Relaxed surfaces of AlFe2W8 (I4/mmm)

Miller indices refer to the conventional cell with roughly a = 3.1 Å, c = 33.2 Å. A slab's termination, or an adsorbate's site, needn't be the most stable one. Unless it was free, the lattice is the bulk crystal's, which may come from another functional.

A (001) slab with Al2 beyond the crystal's formula (Al4Fe4W16), relaxed in r2SCAN:
24
Lattice="4.4485 0 0 0 4.4506 0 0 0 31.4872" pbc="T T F"
Al 0 0 7.462
Al 2.224 2.225 7.462
Fe 2.224 0 8.703
Fe 0 2.225 8.703
W 0 0 10.194
W 2.224 2.225 10.194
W 2.224 0 11.771
W 0 2.225 11.771
W 0 0 13.342
W 2.224 2.225 13.342
W 2.224 0 14.956
W 0 2.225 14.956
W 0 0 16.531
W 2.224 2.225 16.531
W 2.224 0 18.146
W 0 2.225 18.146
W 0 0 19.716
W 2.224 2.225 19.716
W 2.224 0 21.293
W 0 2.225 21.293
Fe 0 0 22.784
Fe 2.224 2.225 22.784
Al 2.224 0 24.025
Al 0 2.225 24.025

A (001) slab with Al2Fe2 beyond the crystal's formula (Al6Fe10W32, net moment 6.4 μB), relaxed in r2SCAN:
48
Lattice="6.2926 0 0 0.003 6.2926 0 0 0 31.4872" pbc="T T F"
Al 0.002 3.146 7.47
Al 3.147 3.147 7.451
Al 3.15 6.292 7.47
Fe 6.291 0.001 7.558
Fe 1.608 1.606 8.747
Fe 4.701 1.592 8.736
Fe 1.594 4.701 8.737
Fe 4.688 4.685 8.747
W 0 0 10.133
W 3.147 0 10.2
W 0.001 3.146 10.2
W 3.148 3.147 10.204
W 1.57 1.569 11.778
W 4.723 1.57 11.774
W 1.572 4.723 11.773
W 4.726 4.723 11.778
W 0 0 13.341
W 3.146 0 13.344
W 0.002 3.147 13.344
W 3.148 3.147 13.346
W 1.574 1.574 14.958
W 4.721 1.573 14.956
W 1.575 4.72 14.957
W 4.721 4.719 14.958
W 0.001 -0.001 16.53
W 3.147 0 16.529
W 0.001 3.146 16.529
W 3.147 3.147 16.531
W 1.574 1.573 18.144
W 4.72 1.573 18.141
W 1.575 4.72 18.146
W 4.722 4.72 18.144
W 3.145 3.15 19.713
W 0.005 3.15 19.709
W 0.006 6.29 19.714
W 3.145 6.289 19.709
W 1.574 1.574 21.287
W 4.72 1.573 21.283
W 4.721 4.719 21.287
W 1.575 4.72 21.355
Fe 3.18 0.034 22.74
Fe 6.26 3.113 22.74
Fe 6.274 0.018 22.75
Fe 3.167 3.127 22.751
Fe 1.577 4.718 23.929
Al 1.573 1.574 24.017
Al 4.721 1.573 24.037
Al 4.721 4.72 24.017

A (001) slab with Al4W16 beyond the crystal's formula (Al6Fe4W32), relaxed in r2SCAN:
42
Lattice="4.4485 0 0 0 4.4506 0 0 0 45.4322" pbc="T T F"
Al 0 0 7.415
Al 2.224 2.225 7.415
W 2.224 0 8.834
W 0 2.225 8.834
W 0 0 10.364
W 2.224 2.225 10.364
W 2.224 0 11.984
W 0 2.225 11.984
W 0 0 13.544
W 2.224 2.225 13.544
W 2.224 0 15.143
W 0 2.225 15.143
W 0 0 16.738
W 2.224 2.225 16.738
W 2.224 0 18.322
W 0 2.225 18.322
W 0 0 19.896
W 2.224 2.225 19.896
Fe 2.224 0 21.316
Fe 0 2.225 21.316
Al 0 0 22.716
Al 2.224 2.225 22.716
Fe 2.224 0 24.116
Fe 0 2.225 24.116
W 0 0 25.536
W 2.224 2.225 25.536
W 2.224 0 27.11
W 0 2.225 27.11
W 0 0 28.694
W 2.224 2.225 28.694
W 2.224 0 30.289
W 0 2.225 30.289
W 0 0 31.888
W 2.224 2.225 31.888
W 2.224 0 33.449
W 0 2.225 33.449
W 0 0 35.068
W 2.224 2.225 35.068
W 2.224 0 36.599
W 0 2.225 36.599
Al 0 0 38.017
Al 2.224 2.225 38.017

A (001) slab with Al4W12 beyond the crystal's formula (Al6Fe4W28), relaxed in r2SCAN:
38
Lattice="4.4485 0 0 0 4.4506 0 0 0 42.5927" pbc="T T F"
Al 0 0 7.602
Al 2.224 2.225 7.602
W 2.224 0 9.019
W 0 2.225 9.019
W 0 0 10.543
W 2.224 2.225 10.543
W 2.224 0 12.17
W 0 2.225 12.17
W 0 0 13.716
W 2.224 2.225 13.716
W 2.224 0 15.33
W 0 2.225 15.33
W 0 0 16.902
W 2.224 2.225 16.902
W 2.224 0 18.479
W 0 2.225 18.479
Fe 0 0 19.903
Fe 2.224 2.225 19.903
Al 2.224 0 21.296
Al 0 2.225 21.296
Fe 0 0 22.69
Fe 2.224 2.225 22.69
W 2.224 0 24.113
W 0 2.225 24.113
W 0 0 25.69
W 2.224 2.225 25.69
W 2.224 0 27.263
W 0 2.225 27.263
W 0 0 28.877
W 2.224 2.225 28.877
W 2.224 0 30.423
W 0 2.225 30.423
W 0 0 32.05
W 2.224 2.225 32.05
W 2.224 0 33.574
W 0 2.225 33.574
Al 0 0 34.991
Al 2.224 2.225 34.991

A (001) slab with Al4W8 beyond the crystal's formula (Al6Fe4W24), relaxed in r2SCAN:
34
Lattice="4.4485 0 0 0 4.4506 0 0 0 39.4313" pbc="T T F"
Al 0 0 7.603
Al 2.224 2.225 7.603
W 2.224 0 9.018
W 0 2.225 9.018
W 0 0 10.553
W 2.224 2.225 10.553
W 2.224 0 12.169
W 0 2.225 12.169
W 0 0 13.729
W 2.224 2.225 13.729
W 2.224 0 15.327
W 0 2.225 15.327
W 0 0 16.893
W 2.224 2.225 16.893
Fe 2.224 0 18.313
Fe 0 2.225 18.313
Al 0 0 19.716
Al 2.224 2.225 19.716
Fe 2.224 0 21.118
Fe 0 2.225 21.118
W 0 0 22.539
W 2.224 2.225 22.539
W 2.224 0 24.105
W 0 2.225 24.105
W 0 0 25.702
W 2.224 2.225 25.702
W 2.224 0 27.262
W 0 2.225 27.262
W 0 0 28.879
W 2.224 2.225 28.879
W 2.224 0 30.413
W 0 2.225 30.413
Al 0 0 31.829
Al 2.224 2.225 31.829
